Relaxed crystal structures

Sc5SiTe4 (R-3m), relaxed in PBEsol:
{"group": "R-3m", "cell": {"a": 4.014, "c": 50.832}, "sites": [["Si", "3a", 0, 0, 0], ["Sc", "3b", 0, 0, 0.5], ["Sc", "6c", 0, 0, 0.3601], ["Sc", "6c", 0, 0, 0.4312], ["Te", "6c", 0, 0, 0.2696], ["Te", "6c", 0, 0, 0.1324]]}
